Relaxed structures: Pnma SrRuO3(100) on C2/m Pt3Si(10-1)

1 cell of SrRuO3(100) on 1 of Pt3Si(10-1), with [001] along [101]; the film is strained by +0.9% and −0.1% in the plane and −0.4% along its normal. The learned potential PET-MAD placed the film on the substrate, for up to three pairs of terminations. DFT then relaxed up to 6 Å on each side of the interface, with the rest of the substrate held and the rest of the film rigid, and the same atoms of each slab alone.

The interface (30 O, 30 Pt, 10 Ru, 10 Si and 10 Sr atoms), relaxed in r2SCAN+rVV10:
90
Lattice="5.6169 0 0 0 7.8436 0 0 0 40.96" pbc="T T F"
Si 1.354 0.005 6.616
Pt 4.104 3.924 6.974
Pt 5.363 1.477 7.532
Pt 2.572 1.789 7.49
Pt 2.57 6.06 7.487
Pt 5.363 6.37 7.532
Pt 0.974 3.924 8.349
Si 3.782 0 8.556
Si 4.286 3.925 9.178
Pt 1.406 0.005 9.446
Pt 2.628 2.501 10.211
Pt 2.629 5.349 10.209
Pt 5.458 2.131 10.255
Pt 5.459 5.72 10.254
Pt 3.834 0.003 10.933
Si 1.048 3.926 11.341
Si 1.452 0 11.777
Pt 4.253 3.922 12.125
Pt 5.483 1.44 12.904
Pt 2.674 1.778 12.904
Pt 2.674 6.065 12.904
Pt 5.483 6.404 12.904
Pt 1.095 3.922 13.684
Si 3.878 0 14.008
Si 4.32 3.922 14.476
Pt 1.506 0 14.893
Pt 5.547 2.123 15.565
Pt 2.72 2.481 15.58
Pt 2.72 5.363 15.58
Pt 5.547 5.722 15.565
Pt 3.972 0.001 16.353
Si 1.141 3.922 16.663
Si 1.608 0.001 17.284
Pt 4.402 3.923 17.342
Pt 5.604 1.523 18.301
Pt 2.81 1.873 18.321
Pt 2.81 5.972 18.322
Pt 5.604 6.322 18.301
Pt 1.198 3.923 18.907
Si 3.997 0.001 19.106
Ru 4.207 2.123 20.71
O 4.627 3.924 20.703
Ru 4.207 5.725 20.71
O 3.864 0.002 20.772
Sr 1.317 0.003 20.929
O 2.646 2.207 21.883
O 2.646 5.641 21.883
O 5.494 1.676 22.199
O 5.495 6.173 22.199
Sr 4.257 3.924 23.341
O 1.744 0.002 23.424
Ru 1.441 1.998 23.383
Ru 1.441 5.851 23.383
O 1.133 3.924 23.519
Sr 4.251 0.002 23.566
O 3.027 2.183 24.638
O 3.028 5.666 24.637
O 0.198 1.746 24.953
O 0.198 6.103 24.953
Sr 1.463 3.924 26.048
O 3.943 0.002 26.151
Ru 4.253 1.963 26.171
O 4.563 3.924 26.191
Ru 4.253 5.885 26.171
Sr 1.426 0.002 26.294
O 2.686 2.188 27.387
O 2.686 5.66 27.387
O 5.494 1.738 27.709
O 5.494 6.11 27.709
Sr 4.235 3.924 28.802
O 1.755 0.002 28.904
Ru 1.445 1.963 28.924
O 1.134 3.924 28.945
Ru 1.445 5.885 28.924
Sr 4.272 0.002 29.047
O 3.012 2.188 30.14
O 3.012 5.66 30.14
O 0.204 1.738 30.462
O 0.204 6.11 30.462
Sr 1.463 3.924 31.555
O 3.943 0.002 31.658
Ru 4.253 1.963 31.678
O 4.563 3.924 31.698
Ru 4.253 5.885 31.678
Sr 1.426 0.002 31.801
O 2.686 2.188 32.893
O 2.686 5.66 32.893
O 5.494 1.738 33.215
O 5.494 6.11 33.215
Sr 4.235 3.924 34.308

The slab of C2/m Pt3Si(10-1) alone (30 Pt and 10 Si atoms), relaxed in r2SCAN+rVV10:
40
Lattice="5.6169 0 0 0 7.8436 0 0 0 25.6" pbc="T T F"
Si 1.354 0.005 6.517
Pt 4.104 3.924 6.874
Pt 5.363 1.477 7.433
Pt 2.572 1.789 7.391
Pt 2.57 6.06 7.388
Pt 5.363 6.37 7.432
Pt 0.974 3.924 8.25
Si 3.782 0 8.457
Si 4.286 3.925 9.079
Pt 1.406 0.005 9.346
Pt 2.628 2.501 10.111
Pt 2.629 5.349 10.11
Pt 5.458 2.131 10.155
Pt 5.459 5.72 10.155
Pt 3.834 0.003 10.833
Si 1.048 3.926 11.242
Si 1.452 0 11.678
Pt 4.253 3.922 12.025
Pt 5.483 1.44 12.805
Pt 2.674 1.778 12.805
Pt 2.674 6.065 12.805
Pt 5.483 6.404 12.805
Pt 1.095 3.922 13.584
Si 3.887 0 13.911
Si 4.301 3.922 14.367
Pt 1.528 0 14.764
Pt 5.514 2.125 15.457
Pt 2.732 2.495 15.505
Pt 2.732 5.349 15.505
Pt 5.514 5.719 15.457
Pt 3.982 0 16.257
Si 1.076 3.922 16.478
Si 1.621 0 17.137
Pt 4.402 3.922 17.394
Pt 0.039 1.476 18.163
Pt 2.819 1.791 18.223
Pt 2.819 6.053 18.223
Pt 0.039 6.367 18.163
Pt 1.254 3.922 18.697
Si 4.046 0 19.084

The strained slab of Pnma SrRuO3(100) alone (30 O, 10 Ru and 10 Sr atoms), relaxed in r2SCAN+rVV10:
50
Lattice="5.6169 0 0 0 7.8436 0 0 0 26.88" pbc="T T F"
Sr 1.441 0.005 6.761
O 3.869 0.005 6.79
O 4.447 3.926 6.872
Ru 4.126 2.051 7.038
Ru 4.126 5.802 7.038
O 2.395 2.198 7.614
O 2.394 5.654 7.614
O 0.027 1.569 7.987
O 0.027 6.284 7.987
O 1.774 0.005 9.323
Ru 1.42 1.988 9.323
Ru 1.42 5.864 9.323
O 1.14 3.926 9.462
Sr 4.303 3.926 9.467
Sr 4.3 0.005 9.561
O 3.038 2.167 10.552
O 3.038 5.686 10.552
O 0.182 1.735 10.922
O 0.182 6.118 10.922
Sr 1.445 3.927 12.012
O 3.924 0.005 12.115
Ru 4.235 1.966 12.135
Ru 4.235 5.887 12.135
O 4.545 3.927 12.155
Sr 1.408 0.005 12.258
O 2.667 2.191 13.35
O 2.667 5.662 13.35
O 5.476 1.741 13.673
O 5.476 6.113 13.673
Sr 4.216 3.927 14.765
O 1.736 0.005 14.868
Ru 1.426 1.966 14.888
O 1.116 3.927 14.908
Ru 1.426 5.887 14.888
Sr 4.253 0.005 15.011
O 2.994 2.191 16.104
O 2.994 5.662 16.104
O 0.185 1.741 16.426
O 0.185 6.113 16.426
Sr 1.445 3.927 17.518
O 3.924 0.005 17.621
Ru 4.235 1.966 17.641
Ru 4.235 5.887 17.641
O 4.545 3.927 17.662
Sr 1.408 0.005 17.765
O 2.667 2.191 18.857
O 2.667 5.662 18.857
O 5.476 1.741 19.179
O 5.476 6.113 19.179
Sr 4.216 3.927 20.272

The interface (30 O, 30 Pt, 10 Ru, 10 Si and 10 Sr atoms), relaxed in r2SCAN+rVV10:
90
Lattice="5.6169 0 0 0 7.8436 0 0 0 40.32" pbc="T T F"
Si 1.354 0.005 6.53
Pt 4.104 3.924 6.888
Pt 5.363 1.477 7.446
Pt 2.572 1.789 7.404
Pt 2.57 6.06 7.401
Pt 5.363 6.37 7.446
Pt 0.974 3.924 8.263
Si 3.782 0 8.47
Si 4.286 3.925 9.092
Pt 1.406 0.005 9.36
Pt 2.628 2.501 10.125
Pt 2.629 5.349 10.123
Pt 5.458 2.131 10.169
Pt 5.459 5.72 10.168
Pt 3.834 0.003 10.847
Si 1.048 3.926 11.255
Si 1.452 0 11.691
Pt 4.253 3.922 12.039
Pt 5.483 1.44 12.818
Pt 2.674 1.778 12.818
Pt 2.674 6.065 12.818
Pt 5.483 6.404 12.818
Pt 1.095 3.922 13.598
Si 3.889 0 13.936
Si 4.378 3.922 14.385
Pt 1.519 0 14.782
Pt 2.77 2.517 15.442
Pt 2.773 5.326 15.445
Pt 5.565 2.126 15.52
Pt 5.567 5.723 15.527
Pt 3.967 7.838 16.257
Si 1.175 3.923 16.586
Si 1.458 7.821 17.161
Pt 4.522 3.919 17.456
Pt 2.698 1.809 18.052
Pt 2.715 6.018 18.086
Pt 5.51 1.418 18.281
Pt 5.519 6.402 18.322
Pt 1.219 3.9 18.894
Si 3.754 7.841 19.165
O 2.713 3.807 20.416
O 2.776 0.118 20.497
Ru 4.412 3.91 21.382
Sr 1.727 5.859 21.459
Ru 4.479 0.023 21.584
O 4.69 1.977 21.589
O 4.263 5.877 21.578
Sr 1.653 1.982 21.669
O 0.504 7.67 22.62
O 0.368 4.099 22.658
O 3.115 3.763 23.122
O 3.256 0.192 23.182
Sr 4.415 5.858 24.133
Ru 1.599 0.001 24.255
O 1.303 1.965 24.259
Ru 1.579 3.921 24.254
O 1.864 5.883 24.283
Sr 4.394 2.007 24.384
O 0.005 7.643 25.446
O 5.608 4.134 25.476
O 2.8 0.226 25.85
O 2.785 3.719 25.84
Sr 1.544 5.895 26.893
Ru 4.371 0.013 27.016
O 4.681 1.974 26.996
Ru 4.371 3.934 27.016
O 4.061 5.895 27.036
Sr 1.581 1.974 27.139
O 0.322 4.16 28.232
O 0.322 7.631 28.232
O 3.13 0.238 28.554
O 3.13 3.709 28.554
Sr 4.39 5.895 29.646
O 1.252 1.974 29.749
Ru 1.563 0.013 29.77
Ru 1.563 3.934 29.77
O 1.873 5.895 29.79
Sr 4.353 1.974 29.893
O 5.612 4.16 30.985
O 5.612 7.631 30.985
O 2.804 0.238 31.307
O 2.804 3.709 31.307
Sr 1.544 5.895 32.4
Ru 4.371 0.013 32.523
O 4.681 1.974 32.503
Ru 4.371 3.934 32.523
O 4.061 5.895 32.543
Sr 1.581 1.974 32.646
O 0.322 4.16 33.739
O 0.322 7.631 33.739

The strained slab of Pnma SrRuO3(100) alone (30 O, 10 Ru and 10 Sr atoms), relaxed in r2SCAN+rVV10:
50
Lattice="5.6169 0 0 0 7.8436 0 0 0 26.88" pbc="T T F"
O 2.807 0.104 6.83
O 2.807 3.819 6.83
Ru 4.328 0.028 7.836
Ru 4.328 3.895 7.836
Sr 1.713 5.883 7.813
O 4.691 1.962 7.934
O 4.298 5.883 7.896
Sr 1.637 1.962 8.028
O 0.386 4.11 9.065
O 0.386 7.657 9.065
O 3.07 0.163 9.578
O 3.07 3.76 9.577
Sr 4.386 5.883 10.483
Ru 1.52 0.005 10.693
O 1.227 1.962 10.691
Ru 1.52 3.918 10.693
O 1.811 5.883 10.738
Sr 4.334 1.962 10.781
O 5.527 4.132 11.886
O 5.527 7.635 11.886
O 2.708 0.224 12.277
O 2.708 3.7 12.277
Sr 1.448 5.883 13.317
Ru 4.276 0.001 13.44
O 4.586 1.962 13.42
Ru 4.276 3.923 13.44
O 3.965 5.883 13.46
Sr 1.486 1.962 13.563
O 0.226 4.148 14.656
O 0.226 7.619 14.656
O 3.034 0.226 14.978
O 3.034 3.697 14.978
Sr 4.294 5.883 16.07
Ru 1.467 0.001 16.193
O 1.157 1.962 16.173
Ru 1.467 3.923 16.193
O 1.777 5.883 16.213
Sr 4.257 1.962 16.316
O 5.516 4.148 17.409
O 5.516 7.619 17.409
O 2.708 0.226 17.731
O 2.708 3.697 17.731
Sr 1.448 5.883 18.824
Ru 4.276 0.001 18.947
O 4.586 1.962 18.926
Ru 4.276 3.923 18.947
O 3.965 5.883 18.967
Sr 1.486 1.962 19.07
O 0.226 4.148 20.162
O 0.226 7.619 20.162

The interface (30 O, 30 Pt, 10 Ru, 10 Si and 10 Sr atoms), relaxed in r2SCAN+rVV10:
90
Lattice="5.6169 0 0 0 7.8436 0 0 0 40.96" pbc="T T F"
Si 1.354 0.005 6.654
Pt 4.104 3.924 7.011
Pt 2.572 1.789 7.527
Pt 2.57 6.06 7.524
Pt 5.363 1.477 7.569
Pt 5.363 6.37 7.569
Pt 0.974 3.924 8.386
Si 3.782 0 8.594
Si 4.286 3.925 9.216
Pt 1.406 0.005 9.483
Pt 2.628 2.501 10.248
Pt 2.629 5.349 10.246
Pt 5.458 2.131 10.292
Pt 5.459 5.72 10.291
Pt 3.834 0.003 10.97
Si 1.048 3.926 11.378
Si 1.452 0 11.815
Pt 4.253 3.922 12.162
Pt 5.483 1.44 12.941
Pt 2.674 1.778 12.941
Pt 2.674 6.065 12.941
Pt 5.483 6.404 12.941
Pt 1.095 3.922 13.721
Si 3.896 0.003 14.082
Si 4.227 3.948 14.505
Pt 1.545 7.841 14.902
Pt 5.453 2.13 15.523
Pt 5.512 5.707 15.552
Pt 2.682 2.483 15.668
Pt 2.71 5.365 15.739
Pt 4.04 7.816 16.445
Si 1.03 3.899 16.621
Si 1.776 0.007 17.28
Pt 4.415 3.98 17.508
Pt 0.217 1.575 18.141
Pt 0.169 6.425 18.242
Pt 2.974 1.76 18.441
Pt 3.014 6.258 18.611
Pt 1.269 3.956 18.886
Si 4.436 0.169 19.437
O 2.38 4.914 20.308
O 5.343 0.501 20.777
O 3.375 2.482 21.641
Ru 3.64 4.446 21.704
Sr 0.819 6.288 21.724
Ru 3.601 0.535 21.845
Sr 0.815 2.438 21.863
O 3.879 6.399 21.976
O 1.876 0.369 22.865
O 4.985 4.145 23.127
O 2.073 4.538 23.097
O 4.698 0.775 23.454
Ru 0.728 0.515 24.5
Ru 0.747 4.42 24.514
O 0.465 6.385 24.474
Sr 3.548 6.394 24.467
O 1.032 2.469 24.557
Sr 3.539 2.566 24.641
O 2.323 0.305 25.713
O 2.254 4.698 25.788
O 5.025 4.246 26.014
O 5.134 0.705 26.11
Sr 0.735 6.414 27.159
Ru 3.525 0.531 27.282
O 3.215 2.492 27.262
Ru 3.525 4.453 27.282
O 3.835 6.414 27.302
Sr 0.698 2.492 27.405
O 1.958 0.306 28.498
O 1.958 4.678 28.498
O 4.766 0.756 28.82
O 4.766 4.228 28.82
Sr 3.506 6.414 29.913
Ru 0.717 0.531 30.036
O 1.027 2.492 30.015
Ru 0.717 4.453 30.036
O 0.406 6.414 30.056
Sr 3.543 2.492 30.159
O 2.284 0.306 31.251
O 2.284 4.678 31.251
O 5.092 0.756 31.573
O 5.092 4.228 31.573
Sr 0.735 6.414 32.666
Ru 3.525 0.531 32.789
O 3.215 2.492 32.769
Ru 3.525 4.453 32.789
O 3.835 6.414 32.809
Sr 0.698 2.492 32.912
O 1.958 0.306 34.005
O 4.766 4.228 34.327

The strained slab of Pnma SrRuO3(100) alone (30 O, 10 Ru and 10 Sr atoms), relaxed in r2SCAN+rVV10:
50
Lattice="5.6169 0 0 0 7.8436 0 0 0 28" pbc="T T F"
O 2.143 4.536 7.321
O 5.397 0.648 7.421
Ru 3.865 0.575 8.416
Ru 3.636 4.486 8.37
O 3.936 6.44 8.425
Sr 0.985 2.522 8.528
O 3.574 2.518 8.472
Sr 0.909 6.412 8.465
O 2.154 0.417 9.614
O 5.255 4.368 9.716
O 2.4 4.67 9.988
O 5.008 0.742 10.147
Sr 3.761 6.482 11.13
O 1.233 2.561 11.227
Ru 0.961 4.523 11.248
Ru 0.968 0.61 11.256
Sr 3.78 2.622 11.26
O 0.683 6.484 11.257
O 2.569 0.413 12.439
O 2.417 4.784 12.574
O 5.205 4.313 12.687
O 5.376 0.824 12.827
Sr 0.971 6.51 13.877
Ru 3.761 0.627 14
O 3.451 2.588 13.98
Ru 3.761 4.549 14
O 4.072 6.51 14.02
Sr 0.934 2.588 14.123
O 2.194 0.402 15.216
O 2.194 4.774 15.216
O 5.002 0.852 15.538
O 5.002 4.324 15.538
Sr 3.743 6.51 16.63
O 1.263 2.588 16.733
Ru 0.953 0.627 16.753
Ru 0.953 4.549 16.753
O 0.643 6.51 16.773
Sr 3.78 2.588 16.876
O 2.52 0.402 17.969
O 2.52 4.774 17.969
O 5.329 0.852 18.291
O 5.329 4.324 18.291
Sr 0.971 6.51 19.384
Ru 3.761 0.627 19.507
O 3.451 2.588 19.486
Ru 3.761 4.549 19.507
O 4.072 6.51 19.527
Sr 0.934 2.588 19.63
O 2.194 0.402 20.722
O 5.002 4.324 21.044
